Relaxed structures: P4/mmm NbIr(100) on P-3m1 La2O3(0001)

5 cells of NbIr(100) on 4 of La2O3(0001), with [001] along [11-20]; the film is strained by +1.7% and −4.7% in the plane and +1.1% along its normal. The learned potential PET-MAD placed the film on the substrate, for up to three pairs of terminations. DFT then relaxed up to 6 Å on each side of the interface, with the rest of the substrate held and the rest of the film rigid, and the same atoms of each slab alone.

The interface (25 Ir, 24 La, 25 Nb and 36 O atoms), relaxed in r2SCAN+rVV10:
110
Lattice="3.9241 0 0 0 13.5935 0 0 0 44.8" pbc="T T F"
O 3.923 2.262 6.674
O 1.961 5.66 6.674
O 3.923 9.059 6.674
O 1.961 12.457 6.674
La 1.959 1.127 7.302
La 3.921 4.525 7.302
La 1.959 7.924 7.302
La 3.921 11.322 7.302
O 0.003 0.007 8.837
O 1.965 3.405 8.837
O 0.003 6.803 8.837
O 1.965 10.202 8.837
La 3.921 2.263 10.331
La 1.959 5.662 10.331
La 3.921 9.06 10.331
La 1.959 12.459 10.331
O 1.964 1.134 11.004
O 0.002 4.532 11.004
O 1.964 7.931 11.004
O 0.002 11.329 11.004
O 0 2.266 12.77
O 1.962 5.664 12.77
O 0 9.062 12.77
O 1.962 12.461 12.77
La 1.962 1.133 13.428
La 0 4.531 13.428
La 1.962 7.93 13.428
La 0 11.328 13.428
O 0 0 14.919
O 1.962 3.398 14.919
O 0 6.797 14.919
O 1.962 10.195 14.919
La 0 2.266 16.409
La 1.962 5.664 16.409
La 0 9.062 16.409
La 1.962 12.461 16.409
O 1.962 1.133 17.067
O 0 4.531 17.067
O 1.962 7.93 17.067
O 0 11.328 17.067
O 1.964 5.656 18.82
O 0.017 9.073 18.837
O 3.923 2.288 18.895
O 1.974 12.444 18.865
La 1.965 1.121 19.517
La 3.922 4.579 19.544
La 1.964 7.901 19.497
La 0.005 11.314 19.49
O 0.075 0.023 20.949
O 0.172 6.8 20.982
O 1.985 10.05 21.057
O 1.777 3.629 21.203
La 3.882 9.091 22.413
La 1.832 12.438 22.437
La 0.223 2.232 22.589
La 1.506 5.647 22.773
O 2.202 1.017 23.132
O 3.814 11.317 23.053
O 3.494 4.455 23.631
O 3.138 7.281 23.72
Nb 3.374 11.36 25.105
Nb 2.88 0.584 25.169
Nb 3.263 5.972 25.442
Nb 3.089 8.651 25.446
Nb 3.238 3.308 25.467
Ir 1.158 12.784 26.512
Ir 1.161 1.897 26.645
Ir 1.228 10.08 26.603
Ir 1.282 4.635 26.756
Ir 1.2 7.338 26.77
Nb 3.173 0.531 28.132
Nb 3.14 11.45 28.111
Nb 3.166 3.241 28.235
Nb 3.189 8.754 28.21
Nb 3.178 6.004 28.252
Ir 1.214 1.899 29.598
Ir 1.209 4.628 29.629
Ir 1.215 7.36 29.632
Ir 1.195 10.087 29.585
Ir 1.199 12.79 29.557
Nb 3.169 0.556 31.013
Nb 3.169 3.275 31.013
Nb 3.169 5.994 31.013
Nb 3.169 8.713 31.013
Nb 3.169 11.431 31.013
Ir 1.207 1.916 32.455
Ir 1.207 4.635 32.455
Ir 1.207 7.353 32.455
Ir 1.207 10.072 32.455
Ir 1.207 12.791 32.455
Nb 3.168 0.555 33.896
Nb 3.168 3.274 33.896
Nb 3.168 5.993 33.896
Nb 3.168 8.711 33.896
Nb 3.168 11.43 33.896
Ir 1.206 1.915 35.339
Ir 1.206 4.634 35.339
Ir 1.206 7.353 35.339
Ir 1.206 10.071 35.339
Ir 1.206 12.79 35.339
Nb 3.164 0.558 36.864
Nb 3.164 3.276 36.864
Nb 3.164 5.995 36.864
Nb 3.164 8.714 36.864
Nb 3.164 11.432 36.864
Ir 1.2 1.916 38.059
Ir 1.2 4.635 38.059
Ir 1.2 7.353 38.059
Ir 1.2 10.072 38.059
Ir 1.2 12.791 38.059

The strained slab of P4/mmm NbIr(100) alone (25 Ir and 25 Nb atoms), relaxed in r2SCAN+rVV10:
50
Lattice="3.9241 0 0 0 13.5935 0 0 0 25.92" pbc="T T F"
Nb 3.222 0.56 6.701
Nb 3.222 3.279 6.701
Nb 3.222 5.998 6.701
Nb 3.222 8.716 6.701
Nb 3.222 11.435 6.701
Ir 1.26 1.917 7.957
Ir 1.26 4.636 7.957
Ir 1.26 7.355 7.957
Ir 1.26 10.073 7.957
Ir 1.26 12.792 7.957
Nb 3.222 0.557 9.433
Nb 3.222 3.275 9.433
Nb 3.222 5.994 9.433
Nb 3.222 8.713 9.433
Nb 3.222 11.431 9.433
Ir 1.26 1.916 10.87
Ir 1.26 4.635 10.87
Ir 1.26 7.353 10.87
Ir 1.26 10.072 10.87
Ir 1.26 12.791 10.87
Nb 3.222 0.557 12.273
Nb 3.222 3.275 12.273
Nb 3.222 5.994 12.273
Nb 3.222 8.713 12.273
Nb 3.222 11.431 12.273
Ir 1.26 1.916 13.715
Ir 1.26 4.635 13.715
Ir 1.26 7.353 13.715
Ir 1.26 10.072 13.715
Ir 1.26 12.791 13.715
Nb 3.221 0.555 15.156
Nb 3.221 3.274 15.156
Nb 3.221 5.993 15.156
Nb 3.221 8.711 15.156
Nb 3.221 11.43 15.156
Ir 1.258 1.915 16.599
Ir 1.258 4.634 16.599
Ir 1.258 7.353 16.599
Ir 1.258 10.072 16.599
Ir 1.258 12.79 16.599
Nb 3.217 0.558 18.124
Nb 3.217 3.277 18.124
Nb 3.217 5.995 18.124
Nb 3.217 8.714 18.124
Nb 3.217 11.433 18.124
Ir 1.252 1.916 19.319
Ir 1.252 4.635 19.319
Ir 1.252 7.354 19.319
Ir 1.252 10.072 19.319
Ir 1.252 12.791 19.319

The interface (25 Ir, 24 La, 25 Nb and 36 O atoms), relaxed in r2SCAN+rVV10:
110
Lattice="3.9241 0 0 0 13.5935 0 0 0 44.8" pbc="T T F"
O 3.923 2.262 6.691
O 1.961 5.66 6.691
O 3.923 9.059 6.691
O 1.961 12.457 6.691
La 1.959 1.127 7.319
La 3.921 4.525 7.319
La 1.959 7.924 7.319
La 3.921 11.322 7.319
O 0.003 0.007 8.854
O 1.965 3.405 8.854
O 0.003 6.803 8.854
O 1.965 10.202 8.854
La 3.921 2.263 10.348
La 1.959 5.662 10.348
La 3.921 9.06 10.348
La 1.959 12.459 10.348
O 1.964 1.134 11.021
O 0.002 4.532 11.021
O 1.964 7.931 11.021
O 0.002 11.329 11.021
O 0 2.266 12.787
O 1.962 5.664 12.787
O 0 9.062 12.787
O 1.962 12.461 12.787
La 1.962 1.133 13.446
La 0 4.531 13.446
La 1.962 7.93 13.446
La 0 11.328 13.446
O 0 0 14.936
O 1.962 3.398 14.936
O 0 6.797 14.936
O 1.962 10.195 14.936
La 0 2.266 16.427
La 1.962 5.664 16.427
La 0 9.062 16.427
La 1.962 12.461 16.427
O 1.962 1.133 17.085
O 0 4.531 17.085
O 1.962 7.93 17.085
O 0 11.328 17.085
O 1.947 5.705 18.827
O 1.99 12.461 18.834
O 3.901 9.027 18.862
O 0.013 2.237 19.086
La 1.933 7.933 19.494
La 0.034 11.319 19.525
La 1.974 1.035 19.638
La 3.914 4.581 19.553
O 1.979 3.859 21.134
O 3.809 6.872 21.083
O 1.965 10.19 21.075
O 0.079 13.141 21.07
O 2.047 1.245 22.197
La 0.084 2.418 22.524
La 3.681 9.079 22.484
La 2.064 5.767 22.606
La 2.05 12.511 22.599
O 0.108 4.696 23.332
O 1.664 8.005 23.323
O 0.136 11.185 23.331
Ir 0.529 5.031 25.33
Ir 0.784 7.822 25.253
Ir 0.536 10.64 25.28
Ir 0.582 13.327 25.427
Ir 0.568 2.35 25.473
Nb 2.529 1.014 26.593
Nb 2.521 3.811 26.585
Nb 2.621 6.521 26.598
Nb 2.603 9.175 26.571
Nb 2.549 11.85 26.588
Ir 0.629 5.114 28.128
Ir 0.601 7.828 28.095
Ir 0.631 10.539 28.105
Ir 0.594 2.402 28.194
Ir 0.592 13.253 28.178
Nb 2.568 1.031 29.579
Nb 2.573 3.754 29.567
Nb 2.568 6.466 29.567
Nb 2.575 9.184 29.557
Nb 2.57 11.9 29.565
Ir 0.609 2.389 31.007
Ir 0.609 5.108 31.007
Ir 0.609 7.826 31.007
Ir 0.609 10.545 31.007
Ir 0.609 13.264 31.007
Nb 2.571 1.03 32.448
Nb 2.571 3.748 32.448
Nb 2.571 6.467 32.448
Nb 2.571 9.186 32.448
Nb 2.571 11.904 32.448
Ir 0.608 2.387 33.884
Ir 0.608 5.106 33.884
Ir 0.608 7.824 33.884
Ir 0.608 10.543 33.884
Ir 0.608 13.262 33.884
Nb 2.57 1.028 35.321
Nb 2.57 3.746 35.321
Nb 2.57 6.465 35.321
Nb 2.57 9.184 35.321
Nb 2.57 11.902 35.321
Ir 0.607 2.385 36.856
Ir 0.607 5.104 36.856
Ir 0.607 7.823 36.856
Ir 0.607 10.541 36.856
Ir 0.607 13.26 36.856
Nb 2.572 1.032 38.119
Nb 2.572 3.75 38.119
Nb 2.572 6.469 38.119
Nb 2.572 9.188 38.119
Nb 2.572 11.906 38.119

The strained slab of P4/mmm NbIr(100) alone (25 Ir and 25 Nb atoms), relaxed in r2SCAN+rVV10:
50
Lattice="3.9241 0 0 0 13.5935 0 0 0 25.92" pbc="T T F"
Ir 0.606 2.346 6.627
Ir 0.606 5.065 6.627
Ir 0.606 7.784 6.627
Ir 0.606 10.502 6.627
Ir 0.606 13.221 6.627
Nb 2.568 0.989 7.795
Nb 2.568 3.707 7.795
Nb 2.568 6.426 7.795
Nb 2.568 9.145 7.795
Nb 2.568 11.863 7.795
Ir 0.606 2.347 9.35
Ir 0.606 5.066 9.35
Ir 0.606 7.784 9.35
Ir 0.606 10.503 9.35
Ir 0.606 13.222 9.35
Nb 2.568 0.987 10.771
Nb 2.568 3.706 10.771
Nb 2.568 6.425 10.771
Nb 2.568 9.143 10.771
Nb 2.568 11.862 10.771
Ir 0.606 2.346 12.205
Ir 0.606 5.065 12.205
Ir 0.606 7.784 12.205
Ir 0.606 10.502 12.205
Ir 0.606 13.221 12.205
Nb 2.568 0.987 13.647
Nb 2.568 3.705 13.647
Nb 2.568 6.424 13.647
Nb 2.568 9.143 13.647
Nb 2.568 11.862 13.647
Ir 0.605 2.344 15.082
Ir 0.605 5.063 15.082
Ir 0.605 7.782 15.082
Ir 0.605 10.5 15.082
Ir 0.605 13.219 15.082
Nb 2.567 0.985 16.52
Nb 2.567 3.704 16.52
Nb 2.567 6.422 16.52
Nb 2.567 9.141 16.52
Nb 2.567 11.86 16.52
Ir 0.604 2.342 18.055
Ir 0.604 5.061 18.055
Ir 0.604 7.78 18.055
Ir 0.604 10.499 18.055
Ir 0.604 13.217 18.055
Nb 2.569 0.989 19.317
Nb 2.569 3.708 19.317
Nb 2.569 6.426 19.317
Nb 2.569 9.145 19.317
Nb 2.569 11.864 19.317
